Relaxed surfaces of HgCd2F6 (P-3m1)

Miller indices refer to the conventional cell with roughly a = 3.8 Å, c = 9.4 Å. A slab's termination, or an adsorbate's site, needn't be the most stable one. Unless it was free, the lattice is the bulk crystal's, which may come from another functional.

A (0001) slab (4 Cd, 12 F and 2 Hg atoms), relaxed in r2SCAN+rVV10 with the first 8 atoms held:
18
Lattice="3.8289 0 0 -1.9145 3.3159 0 0 0 31.6033" pbc="T T F"
F 1.914 1.105 11.962
F 0 2.211 13.51
Cd 1.914 1.105 14.268
F 0 0 15.017
F 1.914 1.105 16.586
Hg 0 0 17.434
F 0 2.211 18.283
F 0 0 19.851
F 1.914 1.105 7.203
Hg 0 0 8.022
F 0 2.211 8.87
F 0 0 10.457
Cd 0 2.211 11.204
Cd 0 2.211 20.601
F 1.914 1.105 21.36
F 0 2.211 22.909
Cd 1.914 1.105 23.668
F 0 0 24.432

A (01-11) slab (8 Cd, 24 F and 4 Hg atoms), relaxed in r2SCAN+rVV10:
36
Lattice="3.8289 0 0 -1.9145 9.964 0 0 0 25.3696" pbc="T T F"
F 0 2.304 7.208
F 1.914 5.53 7.241
F 0 8.778 7.175
Hg 1.914 9.957 7.9
Cd 1.914 3.359 8.009
Cd 0 6.618 8.038
F 1.914 1.128 8.698
F 0 4.449 8.805
F 1.914 7.709 8.794
F 1.914 3.362 10.317
F 1.914 9.91 10.346
F 0 6.644 10.354
Hg 1.914 1.095 11.103
Cd 0 4.452 11.123
Cd 1.914 7.729 11.134
F 0 2.267 11.882
F 1.914 5.54 11.895
F 0 8.79 11.928
F 0 4.484 13.442
F 1.914 1.044 13.488
F 1.914 7.734 13.474
Cd 1.914 5.545 14.235
Cd 0 8.823 14.246
Hg 0 2.215 14.266
F 1.914 3.364 15.024
F 0 6.631 15.015
F 1.914 9.912 15.052
F 1.914 5.566 16.575
F 0 8.826 16.565
F 0 2.182 16.672
Cd 0 6.656 17.331
Cd 1.914 9.915 17.361
Hg 1.914 3.317 17.469
F 1.914 7.744 18.129
F 1.914 1.006 18.161
F 0 4.496 18.194

A (01-12) slab (8 Cd, 24 F and 4 Hg atoms), relaxed in r2SCAN+rVV10 with the first 14 atoms held:
36
Lattice="3.8289 0 0 0 11.5008 0 0 0 25.1735" pbc="T T F"
F 1.914 1.33 10.727
F 0 7.02 10.77
Cd 1.914 8.276 11.236
F 1.914 3.887 11.628
F 0 9.526 11.707
Cd 0 5.137 12.099
F 0 0.582 12.608
F 1.914 6.393 12.565
Hg 1.914 1.912 13.022
F 0 3.243 13.436
F 1.914 8.932 13.479
Cd 0 10.188 13.945
F 0 5.799 14.337
F 1.914 11.438 14.416
F 0 7.992 7.108
Hg 1.914 9.328 7.636
F 0 10.552 7.829
F 1.914 5.029 8.042
Cd 0 6.257 8.554
F 0 2.02 8.907
F 1.914 7.502 9.045
Cd 1.914 3.211 9.414
F 0 4.465 9.887
F 1.914 10.19 9.875
Hg 0 0.029 10.197
Cd 1.914 7.005 14.873
F 1.914 2.53 15.32
F 0 8.285 15.257
Hg 0 3.855 15.789
F 0 10.932 16.13
F 1.914 5.094 16.196
Cd 1.914 0.684 16.623
F 0 1.89 17.147
F 1.914 7.905 17.132
Cd 0 9.105 17.365
F 1.914 10.367 17.978

A (0001) slab (6 Cd, 18 F and 3 Hg atoms), relaxed in r2SCAN+rVV10 with the first 11 atoms held:
27
Lattice="3.8289 0 0 -1.9145 3.3159 0 0 0 40.9993" pbc="T T F"
F 0 0 15.017
F 1.914 1.105 16.586
Hg 0 0 17.434
F 0 2.211 18.283
F 0 0 19.851
Cd 0 2.211 20.601
F 1.914 1.105 21.359
F 0 2.211 22.906
Cd 1.914 1.105 23.664
F 0 0 24.413
F 1.914 1.105 25.982
F 1.914 1.105 7.203
Hg 0 0 8.022
F 0 2.211 8.87
F 0 0 10.457
Cd 0 2.211 11.204
F 1.914 1.105 11.962
F 0 2.211 13.51
Cd 1.914 1.105 14.268
Hg 0 0 26.83
F 0 2.211 27.679
F 0 0 29.247
Cd 0 2.211 29.997
F 1.914 1.105 30.757
F 0 2.211 32.305
Cd 1.914 1.105 33.064
F 0 0 33.828
